Relaxed structures from a DFT study of MoNI2 adsorbed on Mo/N-terminated β-Mo2N(001)

They can include metastable forms and reference structures, such as a clean host or a free molecule. Learned potentials proposed many of the starting structures, and made any amorphous part.

A slab (I2Mo73N37), relaxed in rev-vdW-DF2 with the first 72 atoms held:
112
Lattice="12.0037 0 0 -3.0009 9.0027 0 0 0 25" pbc="T T F"
Mo 1.511 1.5 6
Mo 7.512 1.5 6
Mo -1.49 4.501 6
Mo 4.511 4.501 6
Mo 1.51 7.502 6
Mo 7.512 7.502 6
N 0.01 0 6.094
N 6.012 0 6.094
N 3.011 3.001 6.094
N 9.013 3.001 6.094
N 0.01 6.002 6.094
N 6.012 6.002 6.094
Mo 4.511 1.5 6.188
Mo 10.513 1.5 6.188
Mo 1.511 4.501 6.188
Mo 7.512 4.501 6.188
Mo -1.49 7.502 6.188
Mo 4.511 7.502 6.188
Mo 3.011 0 7.997
Mo 9.013 0 7.997
Mo 0.01 3.001 7.997
Mo 6.012 3.001 7.997
Mo 3.011 6.002 7.997
Mo 9.013 6.002 7.997
N 1.511 1.5 8.091
N 7.512 1.5 8.091
N -1.49 4.501 8.091
N 4.511 4.501 8.091
N 1.51 7.502 8.091
N 7.512 7.502 8.091
Mo 0.01 0 8.185
Mo 6.012 0 8.185
Mo 3.011 3.001 8.185
Mo 9.013 3.001 8.185
Mo 0.01 6.002 8.185
Mo 6.012 6.002 8.185
Mo 4.511 1.5 9.993
Mo 10.513 1.5 9.993
Mo 1.511 4.501 9.993
Mo 7.512 4.501 9.993
Mo -1.49 7.502 9.993
Mo 4.511 7.502 9.993
N 3.011 0 10.088
N 9.013 0 10.088
N 0.01 3.001 10.088
N 6.012 3.001 10.088
N 3.011 6.002 10.088
N 9.013 6.002 10.088
Mo 1.511 1.5 10.182
Mo 7.512 1.5 10.182
Mo -1.49 4.501 10.182
Mo 4.511 4.501 10.182
Mo 1.51 7.502 10.182
Mo 7.512 7.502 10.182
Mo 0.01 0 11.99
Mo 6.012 0 11.99
Mo 3.011 3.001 11.99
Mo 9.013 3.001 11.99
Mo 0.01 6.002 11.99
Mo 6.012 6.002 11.99
N 4.511 1.5 12.084
N 10.513 1.5 12.084
N 1.511 4.501 12.084
N 7.512 4.501 12.084
N -1.49 7.502 12.084
N 4.511 7.502 12.084
Mo 3.011 0 12.178
Mo 9.013 0 12.178
Mo 0.01 3.001 12.178
Mo 6.012 3.001 12.178
Mo 3.011 6.002 12.178
Mo 9.013 6.002 12.178
N -0.001 0.013 14.044
Mo 1.514 1.498 14.026
Mo 1.536 7.479 14.028
N 3.041 8.974 14.027
N 3.025 3.001 14.06
N 9.008 3.002 14.061
N -0.004 6.02 14.073
N 6.017 5.989 14.082
Mo 10.421 1.419 14.223
Mo 4.519 1.479 14.212
Mo 7.495 1.479 14.171
Mo 1.56 4.548 14.209
Mo 4.482 4.497 14.214
Mo -1.506 4.565 14.169
Mo 7.517 7.529 14.182
Mo 7.534 4.514 14.275
Mo -1.517 7.499 14.262
Mo 4.55 7.535 14.26
Mo 3.059 0.045 15.911
Mo -0.027 2.981 16.011
Mo 6.017 2.976 16.014
Mo 9.031 3.016 16.048
Mo 8.981 6.013 15.999
Mo 5.985 8.982 15.993
Mo 6.01 0.104 16.056
N 1.532 1.469 16.077
Mo 3.182 3.022 16.132
Mo 0.066 5.841 16.135
Mo 2.856 5.924 16.122
Mo 6.015 6.021 16.073
N 1.522 7.566 16.071
Mo 8.966 8.999 16.083
N 7.575 1.519 16.332
N 10.409 4.545 16.335
N 4.616 4.559 16.368
N 7.483 7.513 16.365
N 1.429 5.567 17.662
Mo 1.392 3.751 17.812
I 4.414 1.364 18.201
I -0.37 1.49 18.662

A slab (I2Mo73N37), relaxed in rev-vdW-DF2 with the first 72 atoms held:
112
Lattice="12.0037 0 0 -3.0009 9.0027 0 0 0 25" pbc="T T F"
Mo 1.511 1.5 6
Mo 7.512 1.5 6
Mo -1.49 4.501 6
Mo 4.511 4.501 6
Mo 1.51 7.502 6
Mo 7.512 7.502 6
N 0.01 0 6.094
N 6.012 0 6.094
N 3.011 3.001 6.094
N 9.013 3.001 6.094
N 0.01 6.002 6.094
N 6.012 6.002 6.094
Mo 4.511 1.5 6.188
Mo 10.513 1.5 6.188
Mo 1.511 4.501 6.188
Mo 7.512 4.501 6.188
Mo -1.49 7.502 6.188
Mo 4.511 7.502 6.188
Mo 3.011 0 7.997
Mo 9.013 0 7.997
Mo 0.01 3.001 7.997
Mo 6.012 3.001 7.997
Mo 3.011 6.002 7.997
Mo 9.013 6.002 7.997
N 1.511 1.5 8.091
N 7.512 1.5 8.091
N -1.49 4.501 8.091
N 4.511 4.501 8.091
N 1.51 7.502 8.091
N 7.512 7.502 8.091
Mo 0.01 0 8.185
Mo 6.012 0 8.185
Mo 3.011 3.001 8.185
Mo 9.013 3.001 8.185
Mo 0.01 6.002 8.185
Mo 6.012 6.002 8.185
Mo 4.511 1.5 9.993
Mo 10.513 1.5 9.993
Mo 1.511 4.501 9.993
Mo 7.512 4.501 9.993
Mo -1.49 7.502 9.993
Mo 4.511 7.502 9.993
N 3.011 0 10.088
N 9.013 0 10.088
N 0.01 3.001 10.088
N 6.012 3.001 10.088
N 3.011 6.002 10.088
N 9.013 6.002 10.088
Mo 1.511 1.5 10.182
Mo 7.512 1.5 10.182
Mo -1.49 4.501 10.182
Mo 4.511 4.501 10.182
Mo 1.51 7.502 10.182
Mo 7.512 7.502 10.182
Mo 0.01 0 11.99
Mo 6.012 0 11.99
Mo 3.011 3.001 11.99
Mo 9.013 3.001 11.99
Mo 0.01 6.002 11.99
Mo 6.012 6.002 11.99
N 4.511 1.5 12.084
N 10.513 1.5 12.084
N 1.511 4.501 12.084
N 7.512 4.501 12.084
N -1.49 7.502 12.084
N 4.511 7.502 12.084
Mo 3.011 0 12.178
Mo 9.013 0 12.178
Mo 0.01 3.001 12.178
Mo 6.012 3.001 12.178
Mo 3.011 6.002 12.178
Mo 9.013 6.002 12.178
Mo 7.534 1.477 13.981
N 9.014 2.994 14.048
N -2.989 8.995 14.05
N 3.021 8.985 14.044
Mo 1.522 1.489 14.106
N 3.001 3.006 14.081
N 0.002 6.01 14.073
N 6.035 5.981 14.056
Mo 4.461 1.443 14.212
Mo 4.484 4.484 14.168
Mo 10.473 4.516 14.179
Mo 7.594 4.576 14.224
Mo 1.5 7.547 14.181
Mo 4.542 7.464 14.244
Mo 7.528 7.507 14.178
Mo 10.508 1.507 14.265
Mo 1.531 4.518 14.27
Mo -1.522 7.473 14.262
N 7.584 1.506 16.015
Mo -0.013 3.024 15.967
Mo 6.038 2.989 16.05
Mo 2.989 5.994 15.993
Mo 6.034 5.987 16.05
Mo 9.021 6.029 15.992
Mo 5.964 8.983 15.992
Mo 8.966 8.99 16.045
Mo 3.043 0.144 16.115
Mo 9.072 3.081 16.077
Mo 0.039 5.986 16.063
Mo 2.973 8.897 16.093
N 1.38 1.546 16.18
Mo 3.166 2.917 16.153
N 4.481 4.604 16.307
N 1.453 7.462 16.347
N 7.515 7.483 16.347
N -1.467 4.565 16.367
N 3.474 1.508 17.65
Mo 5.268 1.639 17.921
I 7.446 3.756 18.478
I 4.274 8.551 18.584

A slab (I2Mo73N37), relaxed in rev-vdW-DF2 with the first 72 atoms held:
112
Lattice="12.0037 0 0 -3.0009 9.0027 0 0 0 25" pbc="T T F"
Mo 1.511 1.5 6
Mo 7.512 1.5 6
Mo -1.49 4.501 6
Mo 4.511 4.501 6
Mo 1.51 7.502 6
Mo 7.512 7.502 6
N 0.01 0 6.094
N 6.012 0 6.094
N 3.011 3.001 6.094
N 9.013 3.001 6.094
N 0.01 6.002 6.094
N 6.012 6.002 6.094
Mo 4.511 1.5 6.188
Mo 10.513 1.5 6.188
Mo 1.511 4.501 6.188
Mo 7.512 4.501 6.188
Mo -1.49 7.502 6.188
Mo 4.511 7.502 6.188
Mo 3.011 0 7.997
Mo 9.013 0 7.997
Mo 0.01 3.001 7.997
Mo 6.012 3.001 7.997
Mo 3.011 6.002 7.997
Mo 9.013 6.002 7.997
N 1.511 1.5 8.091
N 7.512 1.5 8.091
N -1.49 4.501 8.091
N 4.511 4.501 8.091
N 1.51 7.502 8.091
N 7.512 7.502 8.091
Mo 0.01 0 8.185
Mo 6.012 0 8.185
Mo 3.011 3.001 8.185
Mo 9.013 3.001 8.185
Mo 0.01 6.002 8.185
Mo 6.012 6.002 8.185
Mo 4.511 1.5 9.993
Mo 10.513 1.5 9.993
Mo 1.511 4.501 9.993
Mo 7.512 4.501 9.993
Mo -1.49 7.502 9.993
Mo 4.511 7.502 9.993
N 3.011 0 10.088
N 9.013 0 10.088
N 0.01 3.001 10.088
N 6.012 3.001 10.088
N 3.011 6.002 10.088
N 9.013 6.002 10.088
Mo 1.511 1.5 10.182
Mo 7.512 1.5 10.182
Mo -1.49 4.501 10.182
Mo 4.511 4.501 10.182
Mo 1.51 7.502 10.182
Mo 7.512 7.502 10.182
Mo 0.01 0 11.99
Mo 6.012 0 11.99
Mo 3.011 3.001 11.99
Mo 9.013 3.001 11.99
Mo 0.01 6.002 11.99
Mo 6.012 6.002 11.99
N 4.511 1.5 12.084
N 10.513 1.5 12.084
N 1.511 4.501 12.084
N 7.512 4.501 12.084
N -1.49 7.502 12.084
N 4.511 7.502 12.084
Mo 3.011 0 12.178
Mo 9.013 0 12.178
Mo 0.01 3.001 12.178
Mo 6.012 3.001 12.178
Mo 3.011 6.002 12.178
Mo 9.013 6.002 12.178
N 0.012 5.995 14.049
N 6.022 5.985 14.045
Mo 7.534 7.479 13.979
N -2.989 8.996 14.049
N 6.002 0.005 14.082
N 3.003 3.01 14.073
N 9.037 2.98 14.056
Mo 1.522 7.491 14.104
Mo 1.471 1.516 14.179
Mo 7.486 1.484 14.167
Mo 10.595 1.575 14.224
Mo -1.474 4.507 14.178
Mo 4.502 4.546 14.181
Mo 7.544 4.464 14.244
Mo 4.46 7.445 14.213
Mo 4.533 1.518 14.27
Mo 1.48 4.472 14.262
Mo -1.496 7.51 14.265
Mo 2.988 0.023 15.966
Mo 0.018 3.028 15.993
Mo 5.989 2.994 15.992
Mo -0.038 5.99 16.045
Mo 8.965 5.983 15.992
N 7.586 7.51 16.014
Mo 0.071 0.082 16.077
Mo 3.041 2.986 16.063
Mo 9.035 2.985 16.05
Mo 5.974 5.898 16.093
Mo 3.043 6.147 16.115
Mo 6.037 8.99 16.051
N 1.38 7.548 16.177
Mo 3.167 8.921 16.153
N 7.481 1.605 16.307
N -1.488 4.482 16.347
N 4.455 4.463 16.347
N 1.536 1.566 16.367
N 3.473 7.513 17.649
Mo 5.267 7.644 17.923
I 10.449 0.765 18.472
I 7.272 5.558 18.587

A slab (I2Mo73N37), relaxed in rev-vdW-DF2 with the first 72 atoms held:
112
Lattice="12.0037 0 0 -3.0009 9.0027 0 0 0 25" pbc="T T F"
Mo 1.511 1.5 6
Mo 7.512 1.5 6
Mo -1.49 4.501 6
Mo 4.511 4.501 6
Mo 1.51 7.502 6
Mo 7.512 7.502 6
N 0.01 0 6.094
N 6.012 0 6.094
N 3.011 3.001 6.094
N 9.013 3.001 6.094
N 0.01 6.002 6.094
N 6.012 6.002 6.094
Mo 4.511 1.5 6.188
Mo 10.513 1.5 6.188
Mo 1.511 4.501 6.188
Mo 7.512 4.501 6.188
Mo -1.49 7.502 6.188
Mo 4.511 7.502 6.188
Mo 3.011 0 7.997
Mo 9.013 0 7.997
Mo 0.01 3.001 7.997
Mo 6.012 3.001 7.997
Mo 3.011 6.002 7.997
Mo 9.013 6.002 7.997
N 1.511 1.5 8.091
N 7.512 1.5 8.091
N -1.49 4.501 8.091
N 4.511 4.501 8.091
N 1.51 7.502 8.091
N 7.512 7.502 8.091
Mo 0.01 0 8.185
Mo 6.012 0 8.185
Mo 3.011 3.001 8.185
Mo 9.013 3.001 8.185
Mo 0.01 6.002 8.185
Mo 6.012 6.002 8.185
Mo 4.511 1.5 9.993
Mo 10.513 1.5 9.993
Mo 1.511 4.501 9.993
Mo 7.512 4.501 9.993
Mo -1.49 7.502 9.993
Mo 4.511 7.502 9.993
N 3.011 0 10.088
N 9.013 0 10.088
N 0.01 3.001 10.088
N 6.012 3.001 10.088
N 3.011 6.002 10.088
N 9.013 6.002 10.088
Mo 1.511 1.5 10.182
Mo 7.512 1.5 10.182
Mo -1.49 4.501 10.182
Mo 4.511 4.501 10.182
Mo 1.51 7.502 10.182
Mo 7.512 7.502 10.182
Mo 0.01 0 11.99
Mo 6.012 0 11.99
Mo 3.011 3.001 11.99
Mo 9.013 3.001 11.99
Mo 0.01 6.002 11.99
Mo 6.012 6.002 11.99
N 4.511 1.5 12.084
N 10.513 1.5 12.084
N 1.511 4.501 12.084
N 7.512 4.501 12.084
N -1.49 7.502 12.084
N 4.511 7.502 12.084
Mo 3.011 0 12.178
Mo 9.013 0 12.178
Mo 0.01 3.001 12.178
Mo 6.012 3.001 12.178
Mo 3.011 6.002 12.178
Mo 9.013 6.002 12.178
N 0.035 5.969 14.033
N 6.012 6.003 14.047
N -2.971 8.994 14.043
Mo 7.49 1.552 14.14
N 3.013 2.99 14.075
N 9 3.007 14.073
Mo 10.507 4.476 14.124
Mo 7.515 7.5 14.053
N 3.009 8.997 14.053
Mo 1.461 1.522 14.19
Mo 10.551 1.529 14.207
Mo 4.487 4.538 14.171
Mo 4.441 7.419 14.206
Mo -1.477 7.451 14.234
Mo 1.529 7.489 14.156
Mo 4.536 1.484 14.274
Mo 1.53 4.499 14.26
Mo 7.509 4.505 14.264
Mo 3.04 0.002 15.977
Mo 9.013 0.031 15.99
Mo 6 3.01 15.993
Mo 0.033 6 16.021
Mo 3.026 6.028 16.015
Mo 9.031 6.087 15.993
Mo -0.116 2.944 16.113
Mo 9.128 2.867 16.149
Mo 3.041 2.959 16.065
Mo 5.92 5.96 16.067
N 7.454 7.471 16.117
Mo 3.089 8.925 16.082
Mo -2.83 8.999 16.1
N -1.51 4.604 16.196
N 1.586 1.535 16.345
N 7.423 1.557 16.276
N 4.463 4.463 16.329
N 1.489 7.506 16.293
N 10.516 2.542 17.696
Mo 10.471 0.741 17.831
I 4.39 7.349 18.279
I -2.501 7.645 18.587

A slab (I2Mo73N37), relaxed in rev-vdW-DF2 with the first 72 atoms held:
112
Lattice="12.0037 0 0 -3.0009 9.0027 0 0 0 25" pbc="T T F"
Mo 1.511 1.5 6
Mo 7.512 1.5 6
Mo -1.49 4.501 6
Mo 4.511 4.501 6
Mo 1.51 7.502 6
Mo 7.512 7.502 6
N 0.01 0 6.094
N 6.012 0 6.094
N 3.011 3.001 6.094
N 9.013 3.001 6.094
N 0.01 6.002 6.094
N 6.012 6.002 6.094
Mo 4.511 1.5 6.189
Mo 10.513 1.5 6.189
Mo 1.511 4.501 6.189
Mo 7.512 4.501 6.189
Mo -1.49 7.502 6.189
Mo 4.511 7.502 6.189
Mo 3.011 0 7.997
Mo 9.013 0 7.997
Mo 0.01 3.001 7.997
Mo 6.012 3.001 7.997
Mo 3.011 6.002 7.997
Mo 9.013 6.002 7.997
N 1.511 1.5 8.091
N 7.512 1.5 8.091
N -1.49 4.501 8.091
N 4.511 4.501 8.091
N 1.51 7.502 8.091
N 7.512 7.502 8.091
Mo 0.01 0 8.185
Mo 6.012 0 8.185
Mo 3.011 3.001 8.185
Mo 9.013 3.001 8.185
Mo 0.01 6.002 8.185
Mo 6.012 6.002 8.185
Mo 4.511 1.5 9.993
Mo 10.513 1.5 9.993
Mo 1.511 4.501 9.993
Mo 7.512 4.501 9.993
Mo -1.49 7.502 9.993
Mo 4.511 7.502 9.993
N 3.011 0 10.088
N 9.013 0 10.088
N 0.01 3.001 10.088
N 6.012 3.001 10.088
N 3.011 6.002 10.088
N 9.013 6.002 10.088
Mo 1.511 1.5 10.182
Mo 7.512 1.5 10.182
Mo -1.49 4.501 10.182
Mo 4.511 4.501 10.182
Mo 1.51 7.502 10.182
Mo 7.512 7.502 10.182
Mo 0.01 0 11.99
Mo 6.012 0 11.99
Mo 3.011 3.001 11.99
Mo 9.013 3.001 11.99
Mo 0.01 6.002 11.99
Mo 6.012 6.002 11.99
N 4.511 1.5 12.084
N 10.513 1.5 12.084
N 1.511 4.501 12.084
N 7.512 4.501 12.084
N -1.49 7.502 12.084
N 4.511 7.502 12.084
Mo 3.011 0 12.178
Mo 9.013 0 12.178
Mo 0.01 3.001 12.178
Mo 6.012 3.001 12.178
Mo 3.011 6.002 12.178
Mo 9.013 6.002 12.178
N 6.008 6.006 14.026
N 5.999 0.013 14.053
Mo 7.514 1.513 14.147
N 3.01 3.003 14.056
N 9.019 2.993 14.067
Mo -1.497 4.498 14.146
Mo 4.534 4.504 14.13
N 0.009 6.003 14.058
Mo 7.517 7.469 14.129
N -2.978 8.992 14.052
Mo 1.526 1.488 14.162
Mo 7.501 4.514 14.241
Mo 1.51 7.503 14.169
Mo 4.474 1.475 14.252
Mo 10.506 1.482 14.254
Mo 1.516 4.511 14.266
Mo -1.46 7.528 14.251
Mo 4.501 7.52 14.264
Mo 0.01 0.045 16.046
Mo 6.012 0 16.049
Mo 9.03 0.009 15.972
Mo 0.018 2.98 15.978
Mo 2.994 6.002 15.977
Mo 0.013 8.991 15.974
Mo 2.971 2.988 16.053
Mo 6.04 3.036 16.09
Mo 8.953 3.055 16.069
Mo 0.018 6.002 16.057
Mo 6.064 5.958 16.146
Mo 8.991 5.961 16.094
N 4.449 4.509 16.225
N 7.529 7.547 16.231
N 7.54 1.462 16.26
N -1.435 4.453 16.25
N 1.527 1.481 16.356
N 1.504 7.513 16.352
Mo 7.298 4.705 18.183
N 6.09 5.927 18.218
I 5.819 2.5 18.9
I 9.523 6.143 18.907
